Relaxed structures: Fm-3m HfN(100) on Pm-3m SrHg(100)

8 cells of HfN(100) on 5 of SrHg(100), with [010] along [012]; the film is strained by −2.2% and −2.2% in the plane and +0.9% along its normal. The learned potential PET-MAD placed the film on the substrate, for up to three pairs of terminations. DFT then relaxed up to 6 Å on each side of the interface, with the rest of the substrate held and the rest of the film rigid, and the same atoms of each slab alone.

The interface (48 Hf, 15 Hg, 48 N and 15 Sr atoms), relaxed in r2SCAN+rVV10:
126
Lattice="3.9486 7.8972 0 -7.8972 3.9486 0 0 0 38.4" pbc="T T F"
Sr -3.948 3.946 7.319
Sr 0.001 3.946 7.319
Sr -3.948 7.894 7.319
Sr 0.001 7.894 7.319
Sr -3.948 11.843 7.319
Hg -1.974 1.975 9.179
Hg -5.922 5.923 9.179
Hg -1.974 5.923 9.179
Hg 1.975 5.923 9.179
Hg -1.974 9.872 9.179
Sr -7.896 3.947 11.206
Sr -3.948 3.947 11.206
Sr 0.001 3.947 11.206
Sr -3.948 7.896 11.206
Sr 0.001 7.896 11.206
Hg -1.977 1.996 13.23
Hg -5.888 5.942 13.175
Hg -1.98 9.833 13.216
Hg -1.954 5.902 13.337
Hg 1.967 5.931 13.266
Sr 0.017 0.075 15.027
Sr -3.968 3.863 15.146
Sr -3.97 7.865 15.196
Sr 0.117 3.941 15.261
Sr -0.036 7.947 15.3
Hg -2.005 5.83 16.724
Hg 2.115 6.05 16.808
Hg -1.902 1.983 16.875
Hg -5.852 5.773 16.923
Hg -2.189 9.982 16.876
Hf -3.567 11.637 19.415
Hf -3.566 1.785 19.495
Hf -0.612 2.766 19.505
Hf -4.541 4.757 19.501
Hf 1.363 6.723 19.542
Hf -5.547 7.716 19.485
Hf -2.575 8.678 19.53
Hf -1.583 5.727 19.579
N -0.589 7.705 19.648
N -5.52 2.782 19.677
N -2.593 3.77 19.681
N 0.369 4.728 19.655
N -6.55 5.725 19.684
N -3.564 6.738 19.666
N 2.369 8.671 19.689
N -4.548 9.667 19.687
N -3.559 1.779 21.732
N -0.612 2.768 21.741
N -4.553 4.753 21.736
N -5.545 7.703 21.726
N -2.569 8.693 21.749
N -3.561 11.647 21.721
N -1.591 5.734 21.777
N 1.369 6.709 21.761
Hf -5.539 2.779 21.904
Hf -2.588 3.752 21.917
Hf 0.386 4.729 21.923
Hf -6.535 5.721 21.902
Hf -3.576 6.726 21.917
Hf -0.594 7.713 21.927
Hf 2.371 8.685 21.908
Hf -4.546 9.68 21.907
Hf -0.604 2.769 24.108
Hf -4.551 4.745 24.107
Hf -1.588 5.732 24.106
Hf 1.371 6.714 24.107
Hf -5.54 7.704 24.104
Hf -2.572 8.691 24.104
Hf 0.386 9.677 24.104
Hf -3.563 11.651 24.117
N -5.538 2.769 24.253
N -2.576 3.756 24.26
N 0.383 4.743 24.257
N -6.525 5.729 24.252
N -3.565 6.718 24.259
N -0.601 7.704 24.258
N 2.359 8.69 24.256
N -4.548 9.678 24.257
Hf -1.588 0.794 26.455
N -3.562 1.781 26.455
Hf -5.537 2.768 26.455
N -0.601 2.768 26.455
N -7.511 3.755 26.455
Hf -2.575 3.755 26.455
N -4.55 4.743 26.455
Hf 0.386 4.743 26.455
Hf -6.524 5.73 26.455
N -1.588 5.73 26.455
Hf -3.562 6.717 26.455
N 1.373 6.717 26.455
N -5.537 7.704 26.455
Hf -0.601 7.704 26.455
N -2.575 8.691 26.455
Hf -4.55 9.678 26.455
N -1.586 0.793 28.733
Hf -3.561 1.78 28.723
N -5.534 2.768 28.733
Hf -0.6 2.767 28.723
Hf -7.51 3.754 28.723
N -2.573 3.755 28.733
Hf -4.548 4.742 28.723
N 0.389 4.742 28.733
N -6.521 5.729 28.733
Hf -1.587 5.729 28.723
N -3.56 6.716 28.733
Hf 1.374 6.716 28.723
Hf -5.536 7.703 28.723
N -0.599 7.704 28.733
Hf -2.574 8.69 28.723
N -4.547 9.678 28.733
Hf -1.583 0.794 30.896
Hf -5.532 2.769 30.896
Hf -2.57 3.756 30.896
Hf 0.391 4.743 30.896
Hf -6.519 5.73 30.896
Hf -3.558 6.717 30.896
Hf -0.596 7.704 30.896
Hf -4.545 9.679 30.896
N -3.557 1.782 31.123
N -0.596 2.769 31.123
N -7.505 3.756 31.123
N -4.544 4.743 31.123
N -1.583 5.731 31.123
N 1.379 6.718 31.123
N -5.531 7.705 31.123
N -2.57 8.692 31.123

The strained slab of Fm-3m HfN(100) alone (48 Hf and 48 N atoms), relaxed in r2SCAN+rVV10:
96
Lattice="3.9486 7.8972 0 -7.8972 3.9486 0 0 0 25.6" pbc="T T F"
N -1.573 0.794 7.052
Hf -3.547 1.781 7.132
N -5.522 2.768 7.052
Hf -0.586 2.768 7.132
Hf -7.496 3.755 7.132
N -2.56 3.755 7.052
Hf -4.534 4.742 7.132
N 0.401 4.742 7.052
N -6.509 5.729 7.052
Hf -1.573 5.73 7.132
N -3.547 6.717 7.052
Hf 1.388 6.717 7.132
Hf -5.522 7.704 7.132
N -0.586 7.704 7.052
Hf -2.56 8.691 7.132
N -4.535 9.678 7.052
N -3.547 1.781 9.205
N -0.586 2.768 9.204
N -7.496 3.755 9.204
N -4.534 4.742 9.204
N -1.573 5.73 9.205
N 1.389 6.717 9.205
N -5.521 7.704 9.204
N -2.56 8.691 9.205
Hf -1.572 0.794 9.459
Hf -5.521 2.769 9.459
Hf -2.56 3.755 9.459
Hf 0.402 4.742 9.458
Hf -6.509 5.73 9.458
Hf -3.547 6.717 9.459
Hf -0.586 7.704 9.459
Hf -4.534 9.678 9.459
Hf -3.547 1.781 11.577
Hf -0.586 2.768 11.577
Hf -7.496 3.755 11.577
Hf -4.534 4.742 11.577
Hf -1.573 5.73 11.577
Hf 1.389 6.717 11.577
Hf -5.521 7.704 11.577
Hf -2.56 8.691 11.577
N -1.573 0.794 11.767
N -5.521 2.768 11.767
N -2.56 3.756 11.767
N 0.401 4.742 11.767
N -6.509 5.73 11.767
N -3.547 6.717 11.767
N -0.586 7.704 11.767
N -4.534 9.678 11.767
Hf -1.573 0.794 13.933
N -3.548 1.781 13.933
Hf -5.522 2.768 13.933
N -0.586 2.768 13.933
N -7.496 3.755 13.933
Hf -2.561 3.756 13.933
N -4.535 4.743 13.933
Hf 0.401 4.743 13.933
Hf -6.509 5.73 13.933
N -1.573 5.73 13.933
Hf -3.548 6.717 13.933
N 1.388 6.717 13.933
N -5.522 7.704 13.933
Hf -0.586 7.704 13.933
N -2.561 8.691 13.933
Hf -4.535 9.678 13.933
N -1.571 0.793 16.211
Hf -3.547 1.78 16.201
N -5.52 2.768 16.211
Hf -0.585 2.767 16.201
Hf -7.495 3.754 16.201
N -2.558 3.755 16.211
Hf -4.534 4.742 16.201
N 0.403 4.742 16.211
N -6.507 5.729 16.211
Hf -1.572 5.729 16.201
N -3.545 6.716 16.211
Hf 1.389 6.716 16.201
Hf -5.521 7.703 16.201
N -0.584 7.704 16.211
Hf -2.559 8.69 16.201
N -4.532 9.678 16.211
Hf -1.569 0.794 18.374
Hf -5.517 2.769 18.374
Hf -2.556 3.756 18.374
Hf 0.406 4.743 18.374
Hf -6.504 5.73 18.374
Hf -3.543 6.717 18.374
Hf -0.581 7.705 18.374
Hf -4.53 9.679 18.374
N -3.542 1.782 18.601
N -0.581 2.769 18.601
N -7.491 3.756 18.601
N -4.529 4.744 18.601
N -1.568 5.731 18.601
N 1.394 6.718 18.601
N -5.516 7.705 18.601
N -2.555 8.692 18.601

The interface (48 Hf, 15 Hg, 48 N and 15 Sr atoms), relaxed in r2SCAN+rVV10:
126
Lattice="3.9486 7.8972 0 -7.8972 3.9486 0 0 0 38.4" pbc="T T F"
Hg -1.974 1.969 6.987
Hg -5.923 5.918 6.987
Hg -1.974 5.918 6.987
Hg 1.974 5.918 6.987
Hg -1.974 9.866 6.987
Sr -3.949 3.946 8.861
Sr -0.001 3.946 8.861
Sr -3.949 7.895 8.861
Sr 0 7.895 8.861
Sr 3.948 7.895 8.861
Hg -1.973 1.978 10.807
Hg -5.922 5.926 10.807
Hg -1.973 5.926 10.807
Hg 1.975 5.926 10.807
Hg -1.973 9.875 10.807
Sr -7.886 3.948 12.827
Sr -3.954 3.952 12.83
Sr 0.002 3.962 12.832
Sr -3.947 7.902 12.782
Sr -0.003 7.895 12.825
Hg -1.965 1.973 14.775
Hg -5.92 5.948 14.771
Hg -2.003 5.933 14.79
Hg 1.998 5.93 14.769
Hg -1.978 9.848 14.787
Sr -3.986 7.903 16.579
Sr 0.086 0.203 16.747
Sr -3.987 3.762 16.744
Sr 0.184 7.833 16.729
Sr -0.195 4.012 16.759
Hf -1.886 1.988 19.9
N 0.085 0.98 20.007
N -3.855 2.999 20.008
Hf 1.116 2.954 19.991
Hf -5.835 3.963 20.012
N -0.873 3.959 20.003
Hf -2.847 4.988 19.989
Hf 0.097 5.938 20.011
Hf 3.032 6.887 20.006
N 1.057 7.916 20.013
Hf -0.932 8.922 20.004
N 2.066 4.932 20.095
N -4.825 5.935 20.09
N -1.876 6.942 20.095
Hf -3.851 7.913 20.109
N -2.887 9.89 20.102
N -1.884 1.989 22.092
N 1.088 2.965 22.145
N -5.832 3.964 22.149
N -2.858 4.959 22.145
N 0.094 5.937 22.148
N 3.043 6.917 22.152
N -3.854 7.912 22.202
N -0.903 8.91 22.152
Hf 0.075 1.002 22.338
Hf -3.839 2.981 22.338
Hf -0.893 3.946 22.333
Hf 1.077 7.929 22.342
Hf 2.05 4.946 22.384
Hf -4.841 5.921 22.382
Hf -1.865 6.924 22.384
Hf -2.87 9.903 22.386
Hf -1.881 1.988 24.501
Hf 1.087 2.978 24.518
Hf -5.829 3.963 24.52
Hf -2.87 4.957 24.518
Hf 0.095 5.938 24.52
Hf 3.057 6.919 24.52
Hf -3.855 7.912 24.534
Hf -0.899 8.897 24.52
N 0.09 1.005 24.698
N -3.851 2.974 24.698
N -0.896 3.959 24.696
N 2.064 4.953 24.716
N -4.845 5.934 24.715
N -1.878 6.921 24.716
N 1.084 7.915 24.699
N -2.864 9.89 24.717
Hf 0.095 1.002 26.884
N -1.879 1.989 26.884
Hf -3.854 2.976 26.884
N 1.082 2.976 26.884
N -5.828 3.963 26.884
Hf -0.892 3.963 26.884
N -2.867 4.95 26.884
Hf 2.069 4.95 26.884
Hf -4.841 5.938 26.884
N 0.095 5.938 26.884
Hf -1.879 6.925 26.884
N 3.056 6.925 26.884
N -3.854 7.912 26.884
Hf 1.082 7.912 26.884
N -0.892 8.899 26.884
Hf -2.867 9.886 26.884
N 0.097 1.001 29.162
Hf -1.878 1.988 29.152
N -3.852 2.976 29.162
Hf 1.083 2.975 29.152
Hf -5.827 3.962 29.152
N -0.89 3.963 29.162
Hf -2.866 4.949 29.152
N 2.071 4.95 29.162
N -4.839 5.937 29.162
Hf 0.096 5.937 29.152
N -1.877 6.924 29.162
Hf 3.057 6.924 29.152
Hf -3.853 7.911 29.152
N 1.084 7.911 29.162
Hf -0.891 8.898 29.152
N -2.864 9.886 29.162
Hf 0.1 1.002 31.325
Hf -3.849 2.977 31.325
Hf -0.888 3.964 31.325
Hf 2.074 4.951 31.325
Hf -4.836 5.938 31.325
Hf -1.875 6.925 31.325
Hf 1.087 7.912 31.325
Hf -2.862 9.887 31.325
N -1.874 1.99 31.552
N 1.087 2.977 31.552
N -5.823 3.964 31.552
N -2.861 4.951 31.552
N 0.1 5.939 31.552
N 3.062 6.926 31.552
N -3.848 7.913 31.552
N -0.887 8.9 31.552
